Relaxed surfaces of Mg3MoO6 (R-3)

Miller indices refer to the conventional cell with roughly a = 8.7 Å, c = 10.3 Å. A slab's termination, or an adsorbate's site, needn't be the most stable one. Unless it was free, the lattice is the bulk crystal's, which may come from another functional.

A (11-20) slab (18 Mg, 6 Mo and 36 O atoms), relaxed in r2SCAN with the first 22 atoms held:
60
Lattice="6.0052 0 0 -0.3267 8.37 0 0 0 27.408" pbc="T T F"
O 0.352 5.228 11.511
O 3.438 0.962 11.594
Mg 4.406 2.637 12.138
Mg 1.436 1.548 12.16
O 2.404 3.223 12.704
O 5.163 7.327 12.787
Mg 3.105 7.594 12.954
O 2.353 5.772 13.347
O 5.633 1.645 13.406
Mg 0.168 5.512 13.507
O 1.797 0.173 13.682
O 4.642 4.219 13.658
Mo 0 0 14.301
Mo 2.839 4.185 14.301
O 1.037 4.151 14.944
O 3.881 8.197 14.92
Mg 5.511 2.858 15.094
O 0.045 6.725 15.195
O 3.325 2.598 15.254
Mg 2.573 0.776 15.648
O 0.515 1.043 15.814
O 3.275 5.147 15.897
O 3.106 5.017 7.483
Mg 1.416 5.638 8.127
Mg 3.983 6.548 8.227
O 5.391 3.025 8.549
O 2.131 7.394 8.493
Mg 3.321 3.465 8.637
O 2.482 1.663 9.029
O 5.615 5.797 8.978
O 4.797 0.022 9.191
Mg 0.296 1.316 9.314
O 1.662 4.245 9.567
Mo 2.982 0.116 9.917
Mo -0.152 4.097 10.009
O 4.076 4.081 10.627
O 0.865 8.363 10.637
Mg 5.375 6.997 10.807
O 3.236 6.817 10.877
O 0.151 2.487 10.963
Mg 2.419 5.023 11.375
Mg 4.325 6.703 16.341
Mg 1.129 5.602 16.515
O 2.327 7.331 16.974
O 5.317 3.207 17.173
Mg 3.274 3.451 17.302
O 2.539 1.574 17.696
O 5.481 5.932 17.701
Mg 0.341 1.512 17.852
O 1.656 4.429 17.992
O 4.789 0.298 18.226
Mo 2.624 8.27 18.475
Mo 5.764 4.167 18.872
O 4.007 4.191 19.333
Mg 5.372 7.092 19.287
O 1.003 8.266 19.266
O 0.353 2.663 19.54
Mg 2.377 5.263 19.618
O 3.318 7.002 19.692
O 0.412 5.432 20.083

A (12-32) slab (30 Mg, 10 Mo and 60 O atoms), relaxed in r2SCAN:
100
Lattice="8.3764 0 0 -0.2342 10.4927 0 0 0 28.0908" pbc="T T F"
O 3.826 2.221 7.27
Mg 3.462 0.363 7.9
O 2.697 8.889 7.912
O 7.714 1.948 8.358
O 4.863 4.554 8.472
Mg 6.628 3.472 8.646
O 4.823 9.938 8.662
Mo 3.763 3.157 8.783
O 2.057 3.866 8.8
Mg 6.528 0.638 9.107
O 5.381 7.412 9.206
Mo 3.85 8.386 9.18
O 2.626 1.313 9.361
Mg 0.903 2.27 9.353
O 5.273 2.192 9.498
O 2.883 6.766 9.61
O 7.801 4.614 9.685
Mg 1.348 5.478 9.662
O 7.611 9.634 9.82
Mg 7.029 7.67 10.335
Mg 4.475 5.693 10.41
O 3.823 3.803 10.834
O 0.335 6.736 10.839
O 3.447 9.067 10.855
Mg 2.409 0.302 10.996
O 0.562 1.368 11.172
O 6.307 0.702 11.402
O 6.192 6.08 11.391
Mg 5.122 2.392 11.5
Mo 7.683 10.271 11.536
Mo 7.737 4.96 11.565
Mg 1.934 7.633 11.611
O 1.088 4.365 11.728
O 0.998 9.409 11.907
O 6.882 3.405 12.023
O 6.626 8.726 12.051
O 3.756 0.909 12.235
O 3.437 6.247 12.211
Mg 4.84 9.816 12.36
Mg 2.889 4.172 12.586
Mg 0.174 2.289 12.976
Mg 6.371 7.197 13.313
O 7.732 5.578 13.376
O 8.043 0.296 13.454
O 4.575 3.069 13.484
O 2.026 2.519 13.666
O 4.454 8.362 13.656
O 1.802 7.638 13.757
Mo 3.603 1.518 14.045
Mo 3.486 6.765 14.045
Mg 0.802 9.392 13.997
Mg 6.169 4.137 14.094
O 5.169 5.891 14.334
O 5.179 0.518 14.424
O 2.517 5.168 14.435
O 7.539 2.741 14.637
O 2.396 10.46 14.607
O 7.616 7.951 14.715
Mg 0.6 6.333 14.778
Mg 7.031 0.748 15.114
Mg 4.082 9.358 15.504
Mg 2.131 3.713 15.731
O 3.449 2.128 15.856
O 3.534 7.283 15.88
O 0.345 4.804 16.04
O 0.089 10.125 16.068
O 5.973 4.12 16.183
O 5.883 9.164 16.362
Mg 5.037 5.896 16.479
Mo 7.61 8.569 16.525
Mg 2.083 0.644 16.591
Mo 7.665 3.259 16.555
O 0.898 2.335 16.689
O 0.779 7.45 16.7
O 6.644 1.669 16.919
Mg 4.796 2.734 17.095
O 3.524 4.462 17.236
O 6.636 6.794 17.252
O 3.148 9.727 17.256
Mg 2.496 7.836 17.681
Mg -0.058 5.859 17.756
O 7.736 3.896 18.27
Mg 5.623 8.051 18.428
O 7.546 8.916 18.406
O 4.088 6.764 18.481
O 1.932 0.844 18.593
Mg 6.302 0.767 18.738
O 4.579 1.724 18.73
Mo 3.121 5.143 18.911
O 1.59 6.117 18.885
Mg 0.677 2.399 18.984
O 4.914 9.664 19.291
Mo 3.208 10.372 19.308
O 2.148 3.592 19.429
Mg 0.343 10.057 19.445
O 2.108 8.976 19.619
O 7.868 1.089 19.732
Mg 3.743 2.674 20.19
O 4.274 4.64 20.179
O 3.38 0.816 20.821

A (01-12) slab (18 Mg, 6 Mo and 36 O atoms), relaxed in r2SCAN:
60
Lattice="6.0052 0 0 0 8.6074 0 0 0 26.2397" pbc="T T F"
O 5.656 3.122 7.367
O 2.975 7.491 7.436
O 2.139 1.502 7.844
Mg 3.991 2.166 7.755
O 4.965 5.742 7.824
Mg 4.923 7.636 7.98
Mg 3.044 5.638 8.469
Mo 5.594 4.264 8.739
O 3.623 3.729 8.824
Mo 2.306 8.572 8.801
O 4.353 0.637 8.866
O 0.618 7.868 8.867
O 1.295 4.931 8.968
Mg 2.053 2.948 9.792
O 2.933 7.045 9.926
O 0.038 2.827 10.009
Mg 5.734 0.865 10.297
O 2.021 0.931 10.434
O 5.159 5.21 10.498
Mg 0.883 6.392 10.53
O 5.713 7.743 11.456
O 2.816 3.309 11.556
Mg 3.923 6.451 11.553
Mg 5.05 3.565 11.73
O 4.82 1.524 12.091
O 1.911 5.874 12.135
Mg 2.768 1.327 12.308
O 3.557 7.979 12.962
Mo 5.352 0 13.12
O 0.545 3.66 13.11
Mo 2.349 4.304 13.12
O 4.154 4.947 13.129
O 1.141 0.629 13.277
Mg 1.931 7.28 13.932
O 2.788 2.733 14.105
O 5.883 7.084 14.148
Mg 5.654 5.042 14.51
Mg 0.775 2.157 14.686
O 1.882 5.298 14.684
O 4.991 0.865 14.784
Mg 3.816 2.216 15.709
O 5.545 3.397 15.742
O 2.677 7.677 15.806
Mg 4.97 7.742 15.943
O 4.66 5.781 16.231
O 1.766 1.563 16.313
Mg 2.645 5.66 16.448
O 3.403 3.676 17.272
Mo 2.393 0.035 17.439
O 4.081 0.74 17.373
O 1.075 4.878 17.415
O 0.346 7.971 17.374
Mo 5.11 4.344 17.501
Mg 1.655 2.969 17.771
Mg 5.781 0.971 18.26
O 5.739 2.865 18.416
O 2.56 7.105 18.395
Mg 0.707 6.442 18.485
O 1.724 1.116 18.803
O 5.048 5.485 18.873

A (21-34) slab (36 Mg, 12 Mo and 72 O atoms), relaxed in r2SCAN with the first 40 atoms held:
120
Lattice="6.0052 0 0 0.3267 19.1418 0 0 0 24.8813" pbc="T T F"
Mg 4.242 10.574 11.054
O 4.044 17.042 11.073
O 5 0.198 11.223
O 0.873 7.388 11.188
Mg 6.173 13.785 11.159
O 2.24 9.808 11.333
Mg 3.268 19.073 11.391
O 2.998 2.087 11.537
O 5.307 4.166 11.488
Mo 2.676 7.952 11.5
O 6.05 11.737 11.511
O 2.353 13.816 11.462
Mo 5.842 17.522 11.5
Mg 2.41 15.972 11.609
O 3.112 6.095 11.666
Mg 5.184 2.118 11.841
O 4.478 8.515 11.812
O 0.352 15.705 11.776
Mg 1.11 5.329 11.946
O 1.634 18.003 11.926
Mg 4.079 4.873 12.936
Mg 6.01 8.085 13.04
O 3.881 11.341 12.955
O 0.71 1.688 13.069
O 5.163 13.639 13.105
O 2.077 4.107 13.215
O 2.19 8.115 13.344
Mg 3.105 13.373 13.273
Mo 2.513 2.251 13.382
O 5.887 6.036 13.393
Mo 5.679 11.822 13.382
O 3.162 15.529 13.419
O 5.47 17.608 13.37
O 2.948 0.395 13.548
Mg 2.247 10.271 13.491
O 4.315 2.814 13.694
O 0.189 10.005 13.658
Mg 5.347 15.559 13.723
O 1.471 12.303 13.808
Mg 1.273 18.771 13.828
O 2.862 1.487 6.629
O 0.338 8.108 7.32
O 4.038 9.399 7.294
O 5.398 11.538 7.403
Mg 4.367 2.574 7.464
Mg 0.446 6.04 7.577
O 2.318 6.281 7.62
O 3.925 17.65 7.607
O 1.464 18.558 7.558
O 5.9 3.969 7.702
Mo 2.848 0.094 7.785
Mg 2.467 8.221 7.8
Mo 5.765 9.793 7.841
Mg 3.308 11.311 7.809
O 3.336 13.309 7.803
O 5.797 15.373 7.779
O 1.611 10.251 8.017
Mg 5.521 13.531 8.092
Mg 1.198 16.592 8.089
O 4.534 0.869 8.366
Mg 4.533 16.253 8.977
O 3.814 3.618 9.139
Mg 0.124 0.26 9.239
O 5.213 5.96 9.24
Mg 3.104 5.66 9.26
O 1.055 13.061 9.339
O 2.519 15.558 9.257
O 2.193 0.575 9.531
Mo 2.851 13.728 9.538
Mo 5.685 4.064 9.58
O 5.544 9.676 9.633
O 3.185 7.838 9.669
O 6.243 17.413 9.655
O 3.289 11.698 9.776
O 0.213 2.314 9.888
Mg 2.263 2.615 9.867
O 1.446 4.619 9.972
O 4.61 14.116 9.987
Mg 5.246 7.707 10.135
Mg 1.38 11.135 10.113
Mg 5.948 2.495 14.746
Mg 4.135 18.21 14.768
O 3.742 5.584 14.909
O 0.905 15.228 14.894
Mg 2.925 7.587 15.015
O 4.975 7.889 14.993
O 2.226 17.646 15.105
O 5.649 0.527 15.248
O 2.004 2.365 15.212
O 5.277 11.932 15.226
Mo 5.509 6.139 15.302
Mo 2.665 15.617 15.344
O 2.995 9.628 15.35
O 4.46 16.283 15.542
O 5.98 4.243 15.641
Mg 2.085 4.542 15.622
Mg 5.065 9.943 15.642
O 2.996 13.786 15.624
O 1.374 6.585 15.742
Mg 0.982 13.092 15.904
O 0.655 9.334 16.516
Mg 4.317 12.752 16.792
Mg 6 15.813 16.789
O 3.904 19.093 16.864
Mo 5.429 0.41 17.04
Mg 2.722 1.982 17.082
Mo 2.34 10.109 17.096
O 5.723 13.971 17.103
O 2.179 16.035 17.078
Mg 2.207 18.033 17.072
O 5.294 6.234 17.179
O 2.871 3.922 17.261
Mg 4.742 4.162 17.304
O 4.051 10.787 17.324
O 1.59 11.695 17.275
Mg 0.822 7.629 17.417
O 6.123 17.806 17.478
O 1.15 0.804 17.588
O 4.85 2.094 17.562
O 2.326 8.715 18.252

A (11-20) slab (30 Mg, 10 Mo and 60 O atoms), relaxed in r2SCAN with the first 39 atoms held:
100
Lattice="6.0052 0 0 -0.3267 8.37 0 0 0 36.0154" pbc="T T F"
Mo 0 0 14.301
Mo 2.839 4.185 14.301
O 1.037 4.151 14.944
O 3.881 8.197 14.92
Mg 5.511 2.858 15.094
O 0.045 6.725 15.195
O 3.325 2.598 15.254
Mg 2.573 0.776 15.648
O 0.515 1.043 15.814
O 3.275 5.147 15.897
Mg 4.242 6.822 16.441
Mg 1.273 5.733 16.464
O 2.24 7.408 17.008
O 5.327 3.142 17.091
Mg 3.268 3.409 17.258
O 2.517 1.587 17.651
O 5.47 5.83 17.71
Mg 0.331 1.327 17.811
O 4.805 0.034 17.962
O 1.634 4.358 17.986
Mo 3.003 0 18.605
Mo -0.163 4.185 18.605
O 4.044 4.012 19.223
O 0.873 8.336 19.248
Mg 5.347 7.043 19.398
O 0.208 2.54 19.499
O 3.162 6.783 19.558
Mg 2.41 4.961 19.952
O 0.352 5.228 20.118
O 3.438 0.962 20.201
Mg 4.406 2.637 20.745
Mg 1.436 1.548 20.768
O 2.404 3.223 21.312
O 5.163 7.327 21.395
Mg 3.105 7.594 21.561
O 5.633 1.645 22.014
O 2.353 5.772 21.955
Mg 0.168 5.512 22.115
O 4.642 4.219 22.265
O 3.079 4.994 7.473
Mg 1.386 5.608 8.118
Mg 3.963 6.52 8.216
O 2.106 7.369 8.463
O 5.362 3.02 8.559
Mg 3.298 3.454 8.631
O 2.431 1.655 8.96
O 5.593 5.78 8.974
O 4.768 0.023 9.136
Mg 0.267 1.316 9.307
O 1.642 4.235 9.575
Mo 2.957 0.124 9.849
Mo 5.83 4.082 10.027
O 4.056 4.07 10.642
O 0.849 8.362 10.606
O 3.232 6.818 10.848
Mg 5.363 6.995 10.789
O 0.144 2.487 10.983
Mg 2.403 5.036 11.354
O 3.436 0.97 11.503
O 0.321 5.255 11.5
Mg 1.439 1.533 12.185
Mg 4.373 2.634 12.178
O 2.408 3.205 12.712
O 5.175 7.348 12.779
Mg 3.111 7.598 12.862
O 2.365 5.773 13.323
O 5.613 1.647 13.428
Mg 0.161 5.519 13.496
O 1.807 0.177 13.667
O 4.64 4.221 13.664
O 1.814 0.206 22.304
Mo 0.003 0.026 22.908
Mo 2.831 4.188 22.907
O 1.029 4.112 23.54
O 3.894 8.186 23.55
Mg 5.475 2.883 23.802
O 0.084 6.72 23.758
O 3.356 2.603 23.885
Mg 2.579 0.832 24.187
O 0.509 1.024 24.466
O 3.259 5.125 24.473
Mg 4.329 6.683 24.913
Mg 1.132 5.62 25.118
O 2.355 7.321 25.58
O 5.314 3.213 25.815
Mg 3.265 3.445 25.93
O 2.533 1.584 26.298
O 5.475 5.946 26.294
Mg 0.367 1.511 26.504
O 1.655 4.448 26.599
O 4.782 0.341 26.871
Mo 2.632 8.279 27.069
Mo 5.764 4.187 27.494
O 0.998 8.284 27.85
Mg 5.367 7.113 27.885
O 4.007 4.207 27.952
O 0.368 2.697 28.176
Mg 2.377 5.284 28.226
O 3.313 7.016 28.3
O 0.41 5.465 28.687
